Relaxed structures from a DFT study of Ru on Cu's site at the extrinsic stacking fault on (111) in Cu (Fm-3m)

They can include metastable forms and reference structures, such as a clean host or a free molecule. Learned potentials proposed many of the starting structures, and made any amorphous part.

A guest at one site (Cu155Ru), relaxed in r2SCAN:
156
Lattice="7.5852 -4.3793 0 0 8.7586 0 0 0 26.8477" pbc="T T T"
Cu 5.057 -2.92 2.056
Cu 1.264 -0.73 2.055
Cu 3.792 -0.73 2.055
Cu 6.321 -0.73 2.057
Cu 0 1.46 2.055
Cu 2.528 1.46 2.059
Cu 5.056 1.46 2.055
Cu 1.264 3.649 2.055
Cu 3.793 3.649 2.055
Cu 6.321 3.65 2.057
Cu 0 5.839 2.056
Cu 2.528 5.839 2.057
Cu 6.322 -3.647 4.117
Cu 2.528 -1.46 4.119
Cu 5.054 -1.46 4.117
Cu 1.264 0.73 4.118
Cu 3.793 0.73 4.118
Cu 6.32 0.732 4.117
Cu 0 2.919 4.119
Cu 2.528 2.92 4.118
Cu 5.057 2.919 4.119
Cu 1.263 5.107 4.117
Cu 3.794 5.107 4.117
Cu 0.002 7.298 4.117
Cu 6.318 -2.188 6.181
Cu 0 0 6.178
Cu 2.528 -0.001 6.18
Cu 5.057 0 6.178
Cu 7.582 0.002 6.181
Cu 1.264 2.19 6.18
Cu 3.793 2.19 6.18
Cu 6.324 2.192 6.181
Cu 2.528 4.379 6.178
Cu 5.06 4.381 6.181
Cu 1.264 6.565 6.181
Cu 3.793 6.565 6.181
Cu 5.057 -2.92 8.248
Cu 7.581 -2.919 8.236
Cu 3.795 -0.734 8.236
Cu 6.32 -0.729 8.249
Cu 2.528 1.46 8.24
Cu 5.061 1.46 8.236
Cu 6.322 3.65 8.249
Cu 1.262 3.653 8.236
Cu 3.795 3.653 8.236
Cu 0 5.839 8.248
Cu 2.528 5.838 8.249
Cu 1.262 8.025 8.236
Cu 2.528 -1.46 10.315
Cu 5.06 -1.462 10.315
Cu 1.253 0.724 10.292
Cu 3.803 0.724 10.292
Cu 6.325 0.728 10.315
Cu 0 2.919 10.315
Cu 2.528 2.932 10.292
Cu 5.057 2.919 10.315
Cu 7.582 2.917 10.315
Cu 1.264 5.113 10.315
Cu 3.793 5.113 10.315
Cu 6.317 5.107 10.315
Cu 5.057 -2.92 12.387
Cu 7.562 -2.92 12.387
Cu 3.804 -0.75 12.387
Cu 6.321 -0.73 12.387
Ru 2.528 1.46 12.387
Cu 5.08 1.46 12.387
Cu 6.321 3.649 12.387
Cu 1.253 3.67 12.387
Cu 3.804 3.67 12.387
Cu 0 5.839 12.387
Cu 2.528 5.839 12.387
Cu 1.253 8.009 12.387
Cu 6.317 -2.188 14.458
Cu 0 0 14.458
Cu 2.528 -0.013 14.481
Cu 5.057 0 14.458
Cu 7.582 0.002 14.458
Cu 1.253 2.196 14.481
Cu 3.803 2.196 14.481
Cu 6.325 2.191 14.458
Cu 2.528 4.379 14.458
Cu 5.06 4.382 14.458
Cu 1.264 6.565 14.458
Cu 3.793 6.565 14.458
Cu 5.057 -2.92 16.525
Cu 7.581 -2.92 16.537
Cu 3.795 -0.734 16.537
Cu 6.322 -0.73 16.524
Cu 2.528 1.46 16.533
Cu 5.061 1.46 16.537
Cu 6.32 3.649 16.524
Cu 1.262 3.653 16.537
Cu 3.795 3.653 16.537
Cu 0 5.839 16.525
Cu 2.528 5.84 16.524
Cu 1.262 8.025 16.537
Cu 2.528 -1.46 18.595
Cu 5.06 -1.462 18.592
Cu 1.264 0.73 18.593
Cu 3.793 0.73 18.593
Cu 6.324 0.728 18.592
Cu 0 2.919 18.595
Cu 2.528 2.92 18.593
Cu 5.057 2.919 18.595
Cu 7.582 2.918 18.592
Cu 1.264 5.113 18.592
Cu 3.793 5.113 18.592
Cu 6.318 5.107 18.592
Cu 3.794 -2.188 20.656
Cu 6.322 -2.192 20.656
Cu 0 0 20.654
Cu 2.528 0 20.655
Cu 5.057 0 20.654
Cu 1.264 2.19 20.655
Cu 3.793 2.19 20.655
Cu 6.32 2.187 20.656
Cu 0.002 4.38 20.656
Cu 2.528 4.379 20.654
Cu 5.054 4.38 20.656
Cu 1.263 6.571 20.656
Cu 5.057 -2.92 22.717
Cu 1.264 -0.73 22.718
Cu 3.793 -0.73 22.718
Cu 6.321 -0.73 22.716
Cu 0 1.46 22.718
Cu 2.528 1.46 22.714
Cu 5.056 1.46 22.718
Cu 1.264 3.649 22.718
Cu 3.792 3.649 22.718
Cu 6.321 3.649 22.716
Cu 0 5.839 22.717
Cu 2.528 5.839 22.716
Cu 6.321 -3.649 24.779
Cu 2.528 -1.459 24.78
Cu 5.056 -1.46 24.779
Cu 1.265 0.73 24.779
Cu 3.792 0.73 24.779
Cu 6.321 0.73 24.779
Cu 0.001 2.919 24.78
Cu 2.528 2.919 24.779
Cu 5.056 2.919 24.78
Cu 1.264 5.109 24.779
Cu 3.793 5.109 24.779
Cu 0.001 7.299 24.779
Cu 3.793 -2.189 26.842
Cu 6.321 -2.19 26.842
Cu 0.001 0 26.84
Cu 2.528 0.001 26.842
Cu 5.056 0 26.84
Cu 1.265 2.189 26.842
Cu 3.792 2.189 26.842
Cu 6.321 2.189 26.842
Cu 0.001 4.38 26.842
Cu 2.528 4.378 26.84
Cu 5.056 4.38 26.842
Cu 1.264 6.569 26.842

A guest at one site (Cu155Ru), relaxed in r2SCAN:
156
Lattice="7.5852 -4.3793 0 0 8.7586 0 0 0 26.8477" pbc="T T T"
Cu 7.584 -2.919 2.053
Cu 3.792 -0.729 2.053
Cu 6.322 -0.729 2.055
Cu 2.53 1.46 2.053
Cu 5.057 1.459 2.055
Cu 7.584 1.46 2.055
Cu 1.264 3.648 2.053
Cu 6.322 3.65 2.053
Cu 3.792 3.65 2.055
Cu 2.53 5.839 2.055
Cu 5.056 5.838 2.055
Cu 1.264 8.027 2.053
Cu 6.32 -3.649 4.115
Cu 5.054 -1.458 4.114
Cu 7.584 -1.459 4.115
Cu 1.264 0.73 4.108
Cu 3.794 0.73 4.115
Cu 6.321 0.73 4.123
Cu 2.529 2.92 4.115
Cu 5.059 2.921 4.114
Cu 1.264 5.106 4.114
Cu 3.793 5.109 4.123
Cu 0 7.298 4.115
Cu 2.529 7.298 4.115
Cu 3.789 -2.187 6.184
Cu 6.315 -2.186 6.174
Cu 0 0 6.17
Cu 2.529 0 6.17
Cu 5.052 0.002 6.184
Cu 1.264 2.19 6.17
Cu 3.798 2.193 6.174
Cu 6.325 2.192 6.184
Cu 0 4.374 6.184
Cu 2.528 4.374 6.184
Cu 5.061 4.381 6.184
Cu 1.264 6.562 6.174
Cu 5.05 -2.913 8.245
Cu 7.573 -2.913 8.22
Cu 6.312 -0.727 8.245
Cu 2.54 1.467 8.22
Cu 5.064 1.466 8.245
Cu 3.801 3.652 8.245
Cu 0.002 5.83 8.245
Cu 2.527 5.83 8.245
Cu 1.264 8.015 8.22
Cu 3.785 -0.726 8.251
Cu 1.264 3.641 8.251
Cu 6.329 3.654 8.251
Cu 5.041 -1.451 10.319
Cu 7.56 -1.444 10.319
Ru 1.264 0.73 10.32
Cu 3.819 0.744 10.319
Cu 6.321 0.73 10.319
Cu 2.554 2.935 10.319
Cu 5.073 2.929 10.319
Cu 7.584 2.89 10.319
Cu 1.264 5.091 10.319
Cu 3.793 5.109 10.319
Cu 6.295 5.123 10.319
Cu 2.529 7.269 10.319
Cu 5.05 -2.913 12.392
Cu 7.573 -2.913 12.416
Cu 3.785 -0.726 12.386
Cu 6.312 -0.727 12.392
Cu 2.54 1.467 12.416
Cu 5.064 1.466 12.392
Cu 1.264 3.641 12.386
Cu 3.802 3.652 12.392
Cu 6.328 3.654 12.386
Cu 0.002 5.83 12.392
Cu 2.526 5.83 12.392
Cu 1.264 8.015 12.416
Cu 3.79 -2.187 14.457
Cu 6.316 -2.187 14.466
Cu 0 0 14.47
Cu 2.529 0 14.47
Cu 5.053 0.001 14.457
Cu 1.264 2.19 14.47
Cu 3.798 2.193 14.466
Cu 6.324 2.192 14.457
Cu 0.001 4.376 14.457
Cu 2.528 4.376 14.457
Cu 5.06 4.381 14.457
Cu 1.264 6.563 14.466
Cu 1.264 -0.73 16.531
Cu 3.795 -0.731 16.531
Cu 6.319 -0.727 16.529
Cu 0 1.46 16.531
Cu 2.528 1.46 16.531
Cu 5.06 1.46 16.529
Cu 7.584 1.457 16.529
Cu 6.319 3.648 16.531
Cu 1.264 3.652 16.531
Cu 3.794 3.652 16.529
Cu 2.53 5.836 16.529
Cu 5.054 5.839 16.529
Cu 6.32 -3.649 18.59
Cu 2.529 -1.461 18.59
Cu 5.058 -1.46 18.591
Cu 1.264 0.73 18.591
Cu 3.794 0.73 18.59
Cu 6.321 0.73 18.595
Cu -0.001 2.921 18.59
Cu 2.529 2.921 18.59
Cu 5.056 2.919 18.591
Cu 1.264 5.11 18.591
Cu 3.793 5.109 18.595
Cu -0.001 7.298 18.59
Cu 3.793 -2.189 20.654
Cu 6.321 -2.19 20.654
Cu 0 0 20.652
Cu 2.528 0 20.652
Cu 5.056 -0.001 20.654
Cu 1.264 2.189 20.652
Cu 3.792 2.19 20.654
Cu 6.321 2.191 20.654
Cu 0.001 4.379 20.654
Cu 2.527 4.379 20.654
Cu 5.057 4.379 20.654
Cu 1.264 6.569 20.654
Cu 1.264 -0.729 22.715
Cu 3.792 -0.729 22.715
Cu 6.322 -0.729 22.715
Cu 0.001 1.459 22.715
Cu 2.527 1.459 22.715
Cu 5.057 1.459 22.715
Cu 7.584 1.46 22.715
Cu 1.264 3.648 22.715
Cu 3.792 3.65 22.715
Cu 6.322 3.65 22.715
Cu 2.529 5.84 22.715
Cu 5.057 5.838 22.715
Cu 6.321 -3.649 24.778
Cu 2.528 -1.46 24.778
Cu 5.056 -1.46 24.775
Cu 1.264 0.73 24.779
Cu 3.792 0.73 24.778
Cu 6.321 0.73 24.779
Cu 0 2.919 24.778
Cu 2.528 2.919 24.778
Cu 5.057 2.92 24.775
Cu 1.264 5.109 24.775
Cu 3.793 5.109 24.779
Cu 0 7.299 24.778
Cu 3.793 -2.189 26.839
Cu 6.32 -2.189 26.839
Cu 0 0 26.84
Cu 2.528 0 26.84
Cu 5.057 -0.001 26.839
Cu 1.264 2.189 26.84
Cu 3.793 2.19 26.839
Cu 6.32 2.19 26.839
Cu 0.001 4.379 26.839
Cu 2.528 4.379 26.839
Cu 5.057 4.379 26.839
Cu 1.264 6.568 26.839

A guest at one site (Cu155Ru), relaxed in r2SCAN:
156
Lattice="7.5852 -4.3793 0 0 8.7586 0 0 0 26.8477" pbc="T T T"
Cu 2.528 1.46 2.047
Cu 5.057 -2.92 2.057
Cu 1.265 -0.731 2.053
Cu 3.792 -0.731 2.053
Cu 6.318 -0.728 2.05
Cu -0.001 1.461 2.053
Cu 5.057 1.461 2.053
Cu 1.263 3.65 2.053
Cu 3.794 3.65 2.053
Cu 6.324 3.651 2.05
Cu 0 5.839 2.057
Cu 2.528 5.836 2.05
Cu 6.324 -3.648 4.119
Cu 5.054 -1.458 4.119
Cu 7.579 -1.456 4.112
Cu 1.264 0.73 4.109
Cu 3.793 0.73 4.109
Cu 6.318 0.732 4.119
Cu 2.528 2.92 4.109
Cu 5.063 2.923 4.112
Cu 1.264 5.105 4.119
Cu 3.793 5.105 4.119
Cu 0.003 7.301 4.119
Cu 2.528 7.292 4.112
Cu 6.315 -2.187 6.182
Cu 0.002 0.001 6.185
Cu 2.528 -0.015 6.159
Cu 5.055 0.001 6.185
Cu 7.579 0.004 6.182
Cu 1.251 2.197 6.159
Cu 3.806 2.197 6.159
Cu 6.327 2.193 6.182
Cu 2.528 4.377 6.185
Cu 5.062 4.383 6.182
Cu 1.264 6.562 6.182
Cu 3.793 6.562 6.182
Ru 2.528 1.46 8.244
Cu 5.057 -2.92 8.25
Cu 7.561 -2.918 8.251
Cu 3.804 -0.751 8.251
Cu 6.319 -0.729 8.251
Cu 5.081 1.461 8.251
Cu 1.251 3.67 8.251
Cu 3.806 3.67 8.251
Cu 6.323 3.65 8.251
Cu 0 5.839 8.25
Cu 2.528 5.837 8.251
Cu 1.253 8.007 8.251
Cu 2.528 -1.46 10.323
Cu 5.06 -1.463 10.324
Cu 1.255 0.724 10.342
Cu 3.802 0.724 10.342
Cu 6.325 0.728 10.324
Cu 0 2.92 10.323
Cu 2.528 2.931 10.342
Cu 5.057 2.92 10.323
Cu 7.582 2.917 10.324
Cu 1.263 5.114 10.324
Cu 3.793 5.114 10.324
Cu 6.317 5.108 10.324
Cu 5.057 -2.92 12.39
Cu 7.581 -2.92 12.399
Cu 3.795 -0.733 12.399
Cu 6.321 -0.73 12.388
Cu 2.528 1.46 12.395
Cu 5.061 1.459 12.399
Cu 6.321 3.649 12.388
Cu 1.263 3.653 12.399
Cu 3.794 3.653 12.399
Cu 0 5.839 12.39
Cu 2.528 5.839 12.388
Cu 1.262 8.025 12.399
Cu 6.318 -2.188 14.46
Cu 0 0 14.463
Cu 2.528 0 14.46
Cu 5.057 0 14.463
Cu 7.582 0.002 14.46
Cu 1.264 2.19 14.46
Cu 3.793 2.19 14.46
Cu 6.324 2.192 14.46
Cu 2.528 4.379 14.463
Cu 5.06 4.381 14.46
Cu 1.264 6.565 14.46
Cu 3.792 6.565 14.46
Cu 5.057 -2.92 16.532
Cu 7.584 -2.919 16.526
Cu 3.792 -0.731 16.526
Cu 6.321 -0.73 16.528
Cu 2.528 1.46 16.528
Cu 5.058 1.46 16.526
Cu 1.263 3.65 16.526
Cu 3.793 3.65 16.526
Cu 6.321 3.649 16.528
Cu 0 5.839 16.532
Cu 2.528 5.84 16.528
Cu 1.264 8.028 16.526
Cu 6.322 -3.65 18.59
Cu 2.528 -1.46 18.59
Cu 5.057 -1.459 18.59
Cu 1.264 0.73 18.587
Cu 3.793 0.73 18.587
Cu 6.32 0.729 18.59
Cu 0 2.919 18.59
Cu 2.528 2.92 18.587
Cu 5.057 2.919 18.59
Cu 1.265 5.109 18.59
Cu 3.792 5.109 18.59
Cu 0 7.3 18.59
Cu 3.794 -2.189 20.651
Cu 6.321 -2.191 20.651
Cu 0.001 0.001 20.652
Cu 2.528 0.001 20.65
Cu 5.056 0.001 20.652
Cu 1.265 2.189 20.65
Cu 3.792 2.189 20.65
Cu 6.321 2.189 20.651
Cu 0.001 4.38 20.651
Cu 2.528 4.378 20.652
Cu 5.056 4.38 20.651
Cu 1.263 6.569 20.651
Cu 5.057 -2.92 22.715
Cu 1.265 -0.73 22.714
Cu 3.792 -0.73 22.714
Cu 6.321 -0.73 22.711
Cu 0 1.46 22.714
Cu 2.528 1.46 22.714
Cu 5.057 1.46 22.714
Cu 1.264 3.649 22.714
Cu 3.793 3.649 22.714
Cu 6.321 3.65 22.711
Cu 0 5.839 22.715
Cu 2.528 5.839 22.711
Cu 6.321 -3.65 24.775
Cu 2.528 -1.46 24.776
Cu 5.057 -1.459 24.775
Cu 1.265 0.73 24.776
Cu 3.792 0.73 24.776
Cu 6.321 0.729 24.775
Cu 0 2.92 24.776
Cu 2.528 2.919 24.776
Cu 5.057 2.92 24.776
Cu 1.265 5.109 24.775
Cu 3.792 5.109 24.775
Cu -0.001 7.299 24.775
Cu 3.794 -2.189 26.838
Cu 6.321 -2.191 26.838
Cu 0.001 0.001 26.837
Cu 2.528 -0.001 26.837
Cu 5.056 0.001 26.837
Cu 1.264 2.19 26.837
Cu 3.793 2.19 26.837
Cu 6.321 2.189 26.838
Cu 0.001 4.38 26.838
Cu 2.528 4.378 26.837
Cu 5.056 4.38 26.838
Cu 1.263 6.569 26.838

A guest at one site (Cu155Ru), relaxed in r2SCAN:
156
Lattice="7.5852 -4.3793 0 0 8.7586 0 0 0 26.8477" pbc="T T T"
Cu 5.057 -2.92 2.059
Cu 7.56 -2.92 2.059
Cu 3.805 -0.751 2.059
Cu 6.321 -0.73 2.059
Ru 2.528 1.46 2.059
Cu 5.082 1.46 2.059
Cu 6.321 3.649 2.059
Cu 1.252 3.671 2.059
Cu 3.805 3.671 2.059
Cu 0 5.839 2.059
Cu 2.528 5.839 2.059
Cu 1.252 8.007 2.059
Cu 2.528 -1.458 4.125
Cu 5.063 -1.463 4.128
Cu 1.252 0.723 4.148
Cu 3.805 0.723 4.148
Cu 6.327 0.727 4.128
Cu 0.002 2.918 4.125
Cu 2.528 2.934 4.148
Cu 5.055 2.918 4.125
Cu 7.579 2.916 4.128
Cu 1.264 5.116 4.128
Cu 3.793 5.116 4.128
Cu 6.315 5.106 4.128
Cu 3.793 -2.186 6.191
Cu 6.324 -2.192 6.191
Cu 2.528 0 6.2
Cu 5.062 -0.003 6.197
Cu 1.264 2.19 6.2
Cu 3.793 2.19 6.2
Cu 6.318 2.188 6.191
Cu 0.003 4.377 6.191
Cu 2.528 4.386 6.197
Cu 5.053 4.377 6.191
Cu 7.58 4.376 6.197
Cu 1.264 6.573 6.191
Cu 5.057 -2.92 8.251
Cu 1.263 -0.73 8.256
Cu 3.793 -0.73 8.256
Cu 6.323 -0.731 8.258
Cu 0 1.459 8.256
Cu 2.528 1.46 8.261
Cu 5.057 1.459 8.256
Cu 6.319 3.648 8.258
Cu 1.265 3.65 8.256
Cu 3.792 3.65 8.256
Cu 0 5.839 8.251
Cu 2.528 5.842 8.258
Cu 6.321 -3.648 10.323
Cu 2.528 -1.459 10.324
Cu 5.056 -1.46 10.323
Cu 1.264 0.73 10.325
Cu 3.793 0.73 10.325
Cu 6.321 0.731 10.323
Cu 0.001 2.919 10.324
Cu 2.528 2.92 10.325
Cu 5.056 2.919 10.324
Cu 1.263 5.108 10.323
Cu 3.793 5.108 10.323
Cu 0.001 7.298 10.323
Cu 5.057 -2.92 12.388
Cu 1.264 -0.73 12.39
Cu 3.793 -0.73 12.39
Cu 6.32 -0.73 12.389
Cu 0 1.46 12.39
Cu 2.528 1.46 12.388
Cu 5.057 1.46 12.39
Cu 1.264 3.649 12.39
Cu 3.792 3.649 12.39
Cu 6.322 3.65 12.389
Cu 0 5.839 12.388
Cu 2.528 5.838 12.389
Cu 3.793 -2.189 14.454
Cu 6.321 -2.19 14.454
Cu 0.001 0.001 14.457
Cu 2.528 0.001 14.455
Cu 5.056 0.001 14.457
Cu 1.265 2.189 14.455
Cu 3.792 2.189 14.455
Cu 6.321 2.189 14.454
Cu 0.001 4.38 14.454
Cu 2.528 4.378 14.457
Cu 5.056 4.38 14.454
Cu 1.263 6.569 14.454
Cu 5.057 -2.92 16.523
Cu 1.264 -0.73 16.523
Cu 3.792 -0.73 16.523
Cu 6.321 -0.73 16.52
Cu 0 1.46 16.523
Cu 2.528 1.46 16.524
Cu 5.057 1.46 16.523
Cu 1.264 3.649 16.523
Cu 3.793 3.649 16.523
Cu 6.321 3.649 16.52
Cu 0 5.839 16.523
Cu 2.528 5.839 16.52
Cu 6.321 -3.65 18.583
Cu 2.528 -1.46 18.584
Cu 5.058 -1.459 18.583
Cu 1.265 0.73 18.584
Cu 3.792 0.73 18.584
Cu 6.321 0.729 18.583
Cu 0 2.92 18.584
Cu 2.528 2.919 18.584
Cu 5.057 2.92 18.584
Cu 1.265 5.11 18.583
Cu 3.792 5.11 18.583
Cu -0.001 7.299 18.583
Cu 3.794 -2.189 20.647
Cu 6.321 -2.191 20.647
Cu 0.001 0.001 20.645
Cu 2.528 -0.001 20.645
Cu 5.056 0.001 20.645
Cu 1.263 2.19 20.645
Cu 3.793 2.19 20.645
Cu 6.321 2.188 20.647
Cu 0.001 4.38 20.647
Cu 2.528 4.378 20.645
Cu 5.056 4.38 20.647
Cu 1.263 6.569 20.647
Cu 5.057 -2.92 22.713
Cu 1.265 -0.731 22.708
Cu 3.792 -0.731 22.708
Cu 6.319 -0.729 22.706
Cu 0 1.46 22.708
Cu 2.528 1.46 22.703
Cu 5.057 1.46 22.708
Cu 1.263 3.649 22.708
Cu 3.793 3.649 22.708
Cu 6.323 3.651 22.706
Cu 0 5.839 22.713
Cu 2.528 5.836 22.706
Cu 6.324 -3.648 24.774
Cu 5.054 -1.458 24.774
Cu 7.579 -1.456 24.768
Cu 1.264 0.73 24.766
Cu 3.793 0.73 24.766
Cu 6.318 0.732 24.774
Cu 2.528 2.92 24.766
Cu 5.062 2.923 24.768
Cu 1.264 5.105 24.774
Cu 3.793 5.105 24.774
Cu 0.003 7.301 24.774
Cu 2.528 7.292 24.768
Cu 6.315 -2.186 26.837
Cu 0.002 0.001 26.84
Cu 2.528 -0.014 26.817
Cu 5.055 0.001 26.84
Cu 7.579 0.004 26.837
Cu 1.252 2.197 26.817
Cu 3.805 2.197 26.817
Cu 6.327 2.193 26.837
Cu 2.528 4.377 26.84
Cu 5.063 4.383 26.837
Cu 1.264 6.562 26.837
Cu 3.793 6.562 26.837

A guest at one site (Cu155Ru), relaxed in r2SCAN:
156
Lattice="7.5852 -4.3793 0 0 8.7586 0 0 0 26.8477" pbc="T T T"
Cu 5.059 -2.921 2.061
Cu 1.277 -0.737 2.084
Cu 3.799 -0.733 2.064
Cu 6.321 -0.723 2.064
Cu 0 1.474 2.084
Cu 2.527 1.459 2.061
Cu 5.051 1.456 2.064
Cu 3.787 3.646 2.064
Cu 6.308 3.642 2.084
Cu 1.264 3.656 2.064
Cu 0 5.841 2.061
Cu 2.534 5.835 2.064
Cu 6.321 -3.649 4.135
Cu 2.534 -1.463 4.133
Cu 5.06 -1.462 4.127
Cu 1.264 0.73 4.135
Cu 3.789 0.728 4.127
Cu 6.321 0.734 4.127
Cu 0 2.926 4.133
Cu 2.525 2.918 4.127
Cu 5.051 2.916 4.133
Cu 1.264 5.113 4.127
Cu 3.796 5.107 4.127
Cu 0 7.299 4.135
Cu 3.795 -2.191 6.195
Cu 6.321 -2.189 6.193
Cu 0 0 6.198
Cu 2.529 -0.001 6.193
Cu 5.057 0 6.188
Cu 1.264 2.19 6.193
Cu 3.79 2.188 6.195
Cu 6.32 2.19 6.193
Cu 0 4.382 6.195
Cu 2.528 4.379 6.188
Cu 5.056 4.379 6.193
Cu 1.265 6.569 6.193
Cu 5.058 -2.92 8.255
Cu 1.265 -0.73 8.255
Cu 3.793 -0.729 8.253
Cu 6.32 -0.73 8.253
Cu 0 1.461 8.255
Cu 2.527 1.459 8.255
Cu 5.058 1.459 8.253
Cu 1.265 3.649 8.253
Cu 6.32 3.649 8.255
Cu 3.792 3.651 8.253
Cu 0 5.84 8.255
Cu 2.528 5.838 8.253
Cu 6.322 -3.65 10.322
Cu 2.529 -1.46 10.321
Cu 5.056 -1.461 10.322
Cu 1.264 0.73 10.322
Cu 3.792 0.731 10.322
Cu 6.322 0.73 10.322
Cu 0 2.92 10.321
Cu 2.529 2.919 10.322
Cu 5.056 2.919 10.321
Cu 1.263 5.109 10.322
Cu 3.793 5.11 10.322
Cu 0 7.299 10.322
Cu 5.057 -2.92 12.388
Cu 1.264 -0.73 12.388
Cu 3.792 -0.728 12.387
Cu 6.32 -0.731 12.387
Cu 0 1.459 12.388
Cu 2.528 1.46 12.388
Cu 5.058 1.459 12.387
Cu 1.265 3.649 12.387
Cu 6.321 3.65 12.388
Cu 3.793 3.651 12.387
Cu 0 5.84 12.388
Cu 2.527 5.839 12.387
Cu 3.792 -2.189 14.45
Cu 6.321 -2.19 14.454
Cu 0 0 14.455
Cu 2.528 0 14.454
Cu 5.057 0 14.455
Cu 1.264 2.189 14.454
Cu 3.793 2.19 14.45
Cu 6.321 2.19 14.454
Cu 0 4.379 14.45
Cu 2.528 4.379 14.455
Cu 5.057 4.38 14.454
Cu 1.264 6.569 14.454
Cu 5.056 -2.919 16.521
Cu 1.264 -0.73 16.521
Cu 3.792 -0.731 16.52
Cu 6.322 -0.73 16.52
Cu 0 1.459 16.521
Cu 2.529 1.46 16.521
Cu 5.056 1.46 16.52
Cu 1.263 3.65 16.52
Cu 3.793 3.649 16.52
Cu 6.321 3.65 16.521
Cu 0 5.839 16.521
Cu 2.529 5.84 16.52
Cu 6.32 -3.649 18.581
Cu 2.527 -1.459 18.581
Cu 5.058 -1.459 18.582
Cu 1.265 0.73 18.581
Cu 3.793 0.729 18.582
Cu 6.32 0.73 18.582
Cu 0 2.918 18.581
Cu 2.527 2.92 18.582
Cu 5.058 2.92 18.581
Cu 1.265 5.11 18.582
Cu 3.792 5.108 18.582
Cu 0 7.298 18.581
Cu 3.79 -2.188 20.642
Cu 6.32 -2.19 20.645
Cu 0 0 20.639
Cu 2.529 0.001 20.645
Cu 5.057 0 20.649
Cu 1.265 2.19 20.645
Cu 3.795 2.191 20.642
Cu 6.321 2.189 20.645
Cu 0 4.377 20.642
Cu 2.528 4.379 20.649
Cu 5.056 4.38 20.645
Cu 1.264 6.568 20.645
Cu 5.051 -2.916 22.703
Cu 1.264 -0.73 22.701
Cu 3.789 -0.728 22.71
Cu 6.321 -0.734 22.71
Cu 0 1.46 22.701
Cu 2.534 1.463 22.703
Cu 5.06 1.462 22.71
Cu 1.264 3.646 22.71
Cu 6.321 3.649 22.701
Cu 3.796 3.651 22.71
Cu 0 5.833 22.703
Cu 2.525 5.841 22.71
Cu 6.308 -3.642 24.753
Cu 2.527 -1.459 24.776
Cu 5.051 -1.456 24.773
Cu 1.277 0.737 24.753
Cu 3.799 0.733 24.773
Cu 6.321 0.723 24.773
Cu 0 2.917 24.776
Cu 2.534 2.923 24.773
Cu 5.059 2.921 24.776
Cu 1.264 5.102 24.773
Cu 3.787 5.112 24.773
Cu 0 7.284 24.753
Cu 3.793 -2.19 26.842
Cu 6.309 -2.168 26.842
Ru 0 0 26.842
Cu 2.553 0 26.842
Cu 5.057 0 26.842
Cu 1.277 2.211 26.842
Cu 3.793 2.19 26.842
Cu 6.309 2.168 26.842
Cu 0 4.379 26.842
Cu 2.528 4.379 26.842
Cu 5.032 4.379 26.842
Cu 1.277 6.547 26.842
